Relaxed structures from a DFT study of Si on Hf's site next to a vacancy of Hf in HfO2 (P21/c)

They can include metastable forms and reference structures, such as a clean host or a free molecule. Learned potentials proposed many of the starting structures, and made any amorphous part.

A periodic cell (Hf46O96Si, charge -3, net moment 1 μB), relaxed in HSE06:
143
Lattice="-4.2463 10.3485 -5.2284 4.2463 10.3485 5.2284 11.134 -5.1742 -5.2284" pbc="T T T"
Hf 7.75 7.496 -8.887
O 6.124 6.55 -8.078
O 6.601 3.815 -7.884
O 6.721 9.088 -7.705
O 8.521 1.73 -7.021
O 3.377 6.882 -7.034
O 8.644 6.881 -6.924
Hf 5.161 2.867 -6.764
Hf 0.005 7.982 -6.76
Hf 5.172 7.886 -6.733
Hf 7.348 0.218 -6.328
Hf 2.199 5.384 -6.299
Hf 2.255 10.551 -6.331
Hf 7.356 10.581 -6.325
O 9.193 4.379 -6.222
O -1.171 9.499 -6.056
O 9.053 -0.904 -6.011
O 3.887 4.303 -6.028
O 3.962 9.458 -6.028
O 9.099 9.517 -6.035
Si 9.044 5.852 -5.691
O 10.941 -3.856 -5.366
O 5.76 1.257 -5.362
O 10.621 6.477 -5.426
O 0.667 11.673 -5.358
O 10.846 1.283 -5.333
O 0.608 6.508 -5.335
O 5.782 11.692 -5.345
O 10.904 11.696 -5.332
O 5.564 6.634 -5.176
O 1.14 9.003 -5.15
O 6.102 3.711 -5.058
O 6.309 9.055 -5.109
O 8.08 0.883 -4.417
O 2.901 6.006 -4.408
O 8.109 6.1 -4.44
O -2.156 11.22 -4.407
O 2.972 11.206 -4.433
O 8.105 11.254 -4.428
Hf 4.722 4.982 -4.196
Hf -0.447 10.122 -4.159
Hf 4.696 10.108 -4.159
Hf 9.799 -0.238 -4.115
Hf 9.809 10.135 -4.127
Hf 9.824 15.312 -4.111
Hf 6.797 2.332 -3.735
Hf 11.953 2.468 -3.71
Hf 1.774 7.532 -3.715
Hf 6.878 7.518 -3.725
Hf 1.786 12.701 -3.722
Hf 6.905 12.73 -3.676
Hf 12.007 12.778 -3.676
O 8.713 3.219 -3.572
Hf 11.989 7.499 -3.621
O -1.579 8.57 -3.485
O 8.583 -1.68 -3.393
O 3.487 3.474 -3.389
O 3.499 8.617 -3.429
O 8.622 8.649 -3.418
O -1.648 13.845 -3.393
O 3.487 13.793 -3.437
O 8.511 13.901 -3.375
O 5.292 1.238 -2.738
O 10.438 1.236 -2.719
O 0.211 6.422 -2.715
O 5.325 6.405 -2.662
O 0.208 11.622 -2.744
O 5.322 11.597 -2.733
O 10.45 11.576 -2.716
O 5.31 16.777 -2.711
O 10.546 6.526 -2.569
O 0.698 9.105 -2.587
O 5.802 -1.253 -2.519
O 0.677 3.92 -2.477
O 5.835 3.904 -2.488
O 5.8 9.09 -2.506
O 10.955 9.114 -2.512
O 0.728 14.327 -2.535
O 5.762 14.267 -2.473
O 11.03 3.789 -2.344
O 2.515 1.727 -1.802
O 7.636 1.714 -1.818
O 12.809 1.684 -1.835
O 12.878 6.799 -1.838
O 2.511 6.897 -1.811
O 7.627 6.89 -1.814
O 2.49 12.068 -1.823
O 7.651 12.06 -1.81
O 2.513 17.259 -1.804
Hf 9.378 7.922 -1.55
Hf -0.802 13.29 -1.582
Hf -0.877 2.793 -1.516
Hf 4.233 2.817 -1.531
Hf 9.401 2.807 -1.515
Hf -0.86 7.977 -1.519
Hf 4.233 7.977 -1.538
Hf 4.207 13.136 -1.529
Hf 1.335 0.207 -1.1
Hf 1.32 5.41 -1.06
Hf 6.46 5.387 -1.088
Hf 11.56 5.368 -1.099
Hf 1.286 10.497 -1.092
Hf 6.474 10.571 -1.097
Hf 1.356 15.777 -1.059
O 3.081 9.529 -0.853
O 3.038 4.309 -0.788
O 8.183 4.302 -0.848
O 13.315 4.28 -0.763
O 8.158 9.458 -0.799
O 3.052 14.655 -0.802
O 4.875 6.517 -0.097
O 9.971 6.48 -0.064
O 0.46 8.881 -0.063
O 4.886 11.683 -0.126
O 5.346 3.844 0.108
O 5.345 9.02 0.112
O 10.494 8.982 0.094
O 0.266 14.149 0.102
O 5.339 14.183 0.134
O 0.284 19.381 0.062
O 0.242 3.809 0.151
O 10.454 3.85 0.165
O 1.997 11.233 0.74
O 7.18 6.035 0.809
O 2.063 6.088 0.795
O 12.325 6.069 0.777
O 7.196 11.217 0.802
O 2.061 16.364 0.821
Hf 3.77 5.001 1.071
Hf 8.917 4.969 1.097
Hf 8.917 10.104 1.055
Hf 3.771 10.155 1.061
Hf 3.773 15.296 1.108
Hf 11.164 7.533 1.532
Hf 6.004 7.556 1.526
Hf 6.04 12.735 1.532
O 7.732 8.62 1.806
O 2.605 8.674 1.809
O 2.598 13.8 1.839
O 4.449 6.452 2.503
O 4.461 11.607 2.472
O 4.929 9.108 2.698
Hf 3.338 7.991 3.693

A periodic cell (Hf46O96Si, charge -3, net moment 1 μB), relaxed in DD-r2SCAN (22% exact exchange):
143
Lattice="-4.2408 10.328 -5.2028 4.2408 10.328 5.2028 11.0645 -5.164 -5.2028" pbc="T T T"
Hf 7.687 7.483 -8.841
O 6.068 6.535 -8.03
O 6.556 3.813 -7.843
O 6.672 9.072 -7.672
O 8.449 1.745 -6.971
O 3.328 6.889 -6.982
O 8.565 6.886 -6.863
Hf 5.122 2.859 -6.73
Hf 5.128 7.872 -6.699
Hf -0.012 7.965 -6.724
Hf 7.293 0.214 -6.297
Hf 2.171 5.371 -6.267
Hf 2.226 10.531 -6.301
Hf 7.3 10.558 -6.294
O 9.143 4.392 -6.221
O 9.007 -0.884 -5.999
O 3.865 4.312 -6.014
O -1.169 9.499 -6.042
O 3.938 9.46 -6.013
O 9.05 9.516 -6.019
Si 8.977 5.843 -5.652
O 10.549 6.47 -5.387
O 10.868 -3.847 -5.334
O 5.712 1.259 -5.331
O 10.775 1.285 -5.302
O 0.586 6.498 -5.302
O 0.643 11.653 -5.326
O 5.733 11.672 -5.313
O 10.83 11.675 -5.302
O 5.526 6.622 -5.153
O 1.127 8.986 -5.128
O 6.268 9.034 -5.087
O 6.071 3.706 -5.039
O 8.017 0.864 -4.383
O 2.868 5.979 -4.371
O 8.05 6.057 -4.395
O -2.168 11.182 -4.37
O 2.933 11.17 -4.397
O 8.04 11.212 -4.389
Hf 4.694 4.974 -4.176
Hf 9.741 -0.234 -4.095
Hf -0.454 10.105 -4.136
Hf 4.663 10.093 -4.137
Hf 9.751 10.12 -4.105
Hf 9.768 15.286 -4.088
Hf 6.757 2.332 -3.72
Hf 11.883 2.464 -3.693
Hf 1.755 7.52 -3.697
Hf 6.836 7.504 -3.707
Hf 1.765 12.681 -3.703
Hf 6.859 12.708 -3.656
Hf 11.941 12.756 -3.66
O 8.683 3.205 -3.577
Hf 11.914 7.484 -3.61
O -1.565 8.532 -3.487
O 8.544 -1.692 -3.392
O 3.474 3.45 -3.389
O 3.484 8.585 -3.426
O 8.584 8.611 -3.42
O 3.474 13.748 -3.433
O -1.638 13.8 -3.389
O 8.476 13.853 -3.376
O 5.257 1.237 -2.721
O 10.373 1.234 -2.701
O 0.197 6.407 -2.696
O 0.191 11.598 -2.724
O 5.281 11.573 -2.713
O 10.386 11.554 -2.699
O 5.272 16.743 -2.691
O 5.287 6.391 -2.648
O 10.48 6.508 -2.559
O 0.694 9.089 -2.574
O 5.773 -1.246 -2.51
O 0.674 3.913 -2.471
O 5.806 3.9 -2.482
O 5.772 9.073 -2.498
O 10.899 9.097 -2.503
O 5.734 14.241 -2.464
O 0.724 14.3 -2.526
O 10.974 3.787 -2.338
O 2.486 1.742 -1.778
O 7.587 1.731 -1.799
O 12.731 1.697 -1.809
O 12.795 6.806 -1.814
O 2.484 6.898 -1.788
O 7.572 6.896 -1.786
O 2.458 12.064 -1.796
O 7.596 12.054 -1.784
O 2.483 17.245 -1.777
Hf -0.8 13.261 -1.572
Hf -0.875 2.784 -1.509
Hf 4.21 2.809 -1.523
Hf 9.354 2.804 -1.505
Hf 9.328 7.905 -1.541
Hf -0.861 7.959 -1.508
Hf 4.209 7.959 -1.53
Hf 4.184 13.108 -1.519
Hf 1.326 0.205 -1.095
Hf 1.309 5.394 -1.055
Hf 6.425 5.374 -1.083
Hf 11.5 5.356 -1.094
Hf 1.273 10.476 -1.084
Hf 6.439 10.547 -1.092
Hf 1.345 15.743 -1.055
O 8.152 4.31 -0.854
O 3.072 9.524 -0.862
O 3.034 4.317 -0.799
O 13.26 4.29 -0.776
O 8.131 9.459 -0.811
O 3.049 14.647 -0.815
O 4.847 6.507 -0.093
O 9.917 6.472 -0.06
O 0.454 8.865 -0.059
O 4.858 11.662 -0.12
O 0.249 3.8 0.146
O 5.327 3.835 0.104
O 5.326 9.001 0.106
O 10.451 8.964 0.09
O 0.272 14.121 0.096
O 5.32 14.154 0.129
O 0.29 19.34 0.059
O 10.41 3.843 0.161
O 7.135 6.005 0.823
O 12.256 6.041 0.791
O 2.045 6.059 0.807
O 1.984 11.195 0.751
O 7.152 11.176 0.816
O 2.039 16.312 0.834
Hf 3.757 4.994 1.068
Hf 8.878 4.962 1.095
Hf 3.758 10.137 1.056
Hf 8.879 10.089 1.052
Hf 3.759 15.269 1.104
Hf 5.98 7.545 1.518
Hf 11.113 7.522 1.525
Hf 6.014 12.713 1.523
O 2.61 8.638 1.786
O 7.715 8.584 1.781
O 2.604 13.754 1.812
O 4.431 6.437 2.495
O 4.442 11.582 2.466
O 4.92 9.092 2.681
Hf 3.334 7.973 3.677

A periodic cell (Hf46O96Si, charge -3, net moment 1 μB), relaxed in r2SCAN:
143
Lattice="-4.2421 10.3633 -5.2226 4.2421 10.3633 5.2226 11.0983 -5.1817 -5.2226" pbc="T T T"
Hf 7.717 7.502 -8.876
O 6.091 6.554 -8.06
O 6.589 3.829 -7.868
O 6.705 9.101 -7.699
O 8.48 1.75 -6.993
O 3.349 6.914 -7.008
O 8.594 6.907 -6.89
Hf 5.147 2.874 -6.755
Hf 5.154 7.902 -6.722
Hf 0 7.996 -6.749
Hf 7.318 0.22 -6.324
Hf 2.184 5.395 -6.294
Hf 2.237 10.569 -6.325
Hf 7.325 10.599 -6.318
O 9.162 4.398 -6.233
O -1.165 9.53 -6.065
O 9.035 -0.884 -6.022
O 3.884 4.328 -6.041
O 3.955 9.491 -6.04
O 9.08 9.549 -6.045
Si 9.005 5.862 -5.671
O 10.897 -3.86 -5.356
O 5.736 1.268 -5.353
O 10.584 6.491 -5.403
O 10.805 1.29 -5.324
O 0.592 6.521 -5.326
O 0.646 11.693 -5.347
O 5.75 11.713 -5.338
O 10.861 11.717 -5.324
O 5.544 6.642 -5.176
O 6.1 3.726 -5.06
O 1.14 9.015 -5.145
O 6.294 9.063 -5.105
O 8.048 0.867 -4.387
O 2.883 6 -4.387
O 8.074 6.076 -4.405
O -2.165 11.218 -4.383
O 2.945 11.204 -4.408
O 8.067 11.249 -4.403
Hf 4.712 4.988 -4.19
Hf -0.447 10.135 -4.15
Hf 4.681 10.124 -4.153
Hf 9.78 -0.243 -4.107
Hf 9.782 10.149 -4.121
Hf 9.798 15.334 -4.104
Hf 6.783 2.348 -3.731
Hf 11.912 2.47 -3.709
Hf 1.763 7.541 -3.712
Hf 6.856 7.527 -3.722
Hf 1.774 12.719 -3.718
Hf 6.879 12.748 -3.676
Hf 11.97 12.796 -3.675
O 8.704 3.182 -3.584
Hf 11.945 7.504 -3.627
O -1.569 8.565 -3.497
O 3.486 13.795 -3.451
O 8.568 -1.697 -3.41
O 3.485 3.463 -3.404
O 3.497 8.613 -3.442
O 8.609 8.64 -3.436
O -1.638 13.846 -3.402
O 8.501 13.899 -3.395
O 5.27 1.241 -2.732
O 10.405 1.23 -2.711
O 0.198 6.429 -2.709
O 5.3 6.414 -2.661
O 0.193 11.634 -2.734
O 5.294 11.613 -2.727
O 10.41 11.593 -2.712
O 5.285 16.799 -2.705
O 10.501 6.529 -2.574
O 0.703 9.119 -2.581
O 5.794 -1.25 -2.518
O 0.682 3.928 -2.477
O 5.825 3.916 -2.491
O 5.794 9.107 -2.507
O 10.934 9.131 -2.511
O 0.733 14.349 -2.534
O 5.756 14.291 -2.474
O 11.003 3.806 -2.356
O 2.496 1.747 -1.782
O 7.602 1.738 -1.792
O 12.764 1.707 -1.81
O 12.825 6.833 -1.817
O 2.494 6.922 -1.792
O 7.594 6.923 -1.79
O 2.468 12.107 -1.799
O 7.618 12.098 -1.79
O 2.494 17.304 -1.783
Hf -0.799 13.309 -1.576
Hf -0.875 2.8 -1.514
Hf 4.224 2.822 -1.528
Hf 9.373 2.817 -1.523
Hf 9.355 7.938 -1.545
Hf -0.86 7.991 -1.51
Hf 4.225 7.991 -1.535
Hf 4.199 13.157 -1.524
Hf 1.328 0.211 -1.101
Hf 1.314 5.419 -1.061
Hf 6.44 5.398 -1.088
Hf 11.524 5.378 -1.102
Hf 1.278 10.516 -1.09
Hf 6.456 10.59 -1.099
Hf 1.348 15.802 -1.061
O 8.171 4.327 -0.863
O 3.08 9.557 -0.869
O 3.041 4.332 -0.804
O 13.292 4.309 -0.785
O 8.153 9.495 -0.818
O 3.056 14.697 -0.82
O 4.855 6.53 -0.096
O 9.936 6.497 -0.063
O 0.458 8.899 -0.056
O 4.867 11.703 -0.123
O 0.254 3.811 0.149
O 5.343 3.847 0.105
O 5.342 9.031 0.107
O 10.48 8.997 0.093
O 0.276 14.168 0.099
O 5.336 14.202 0.13
O 0.293 19.406 0.062
O 10.439 3.857 0.159
O 7.153 6.025 0.827
O 2.049 6.079 0.814
O 12.283 6.06 0.796
O 1.989 11.23 0.758
O 7.17 11.217 0.82
O 2.045 16.37 0.839
Hf 3.764 5.005 1.074
Hf 8.9 4.973 1.098
Hf 8.901 10.123 1.058
Hf 3.768 10.166 1.062
Hf 3.767 15.316 1.11
Hf 11.134 7.543 1.528
Hf 5.99 7.565 1.521
Hf 6.023 12.753 1.527
O 7.728 8.616 1.785
O 2.613 8.666 1.788
O 2.604 13.802 1.817
O 4.433 6.458 2.502
O 4.444 11.621 2.473
O 4.931 9.124 2.693
Hf 3.338 8.006 3.692
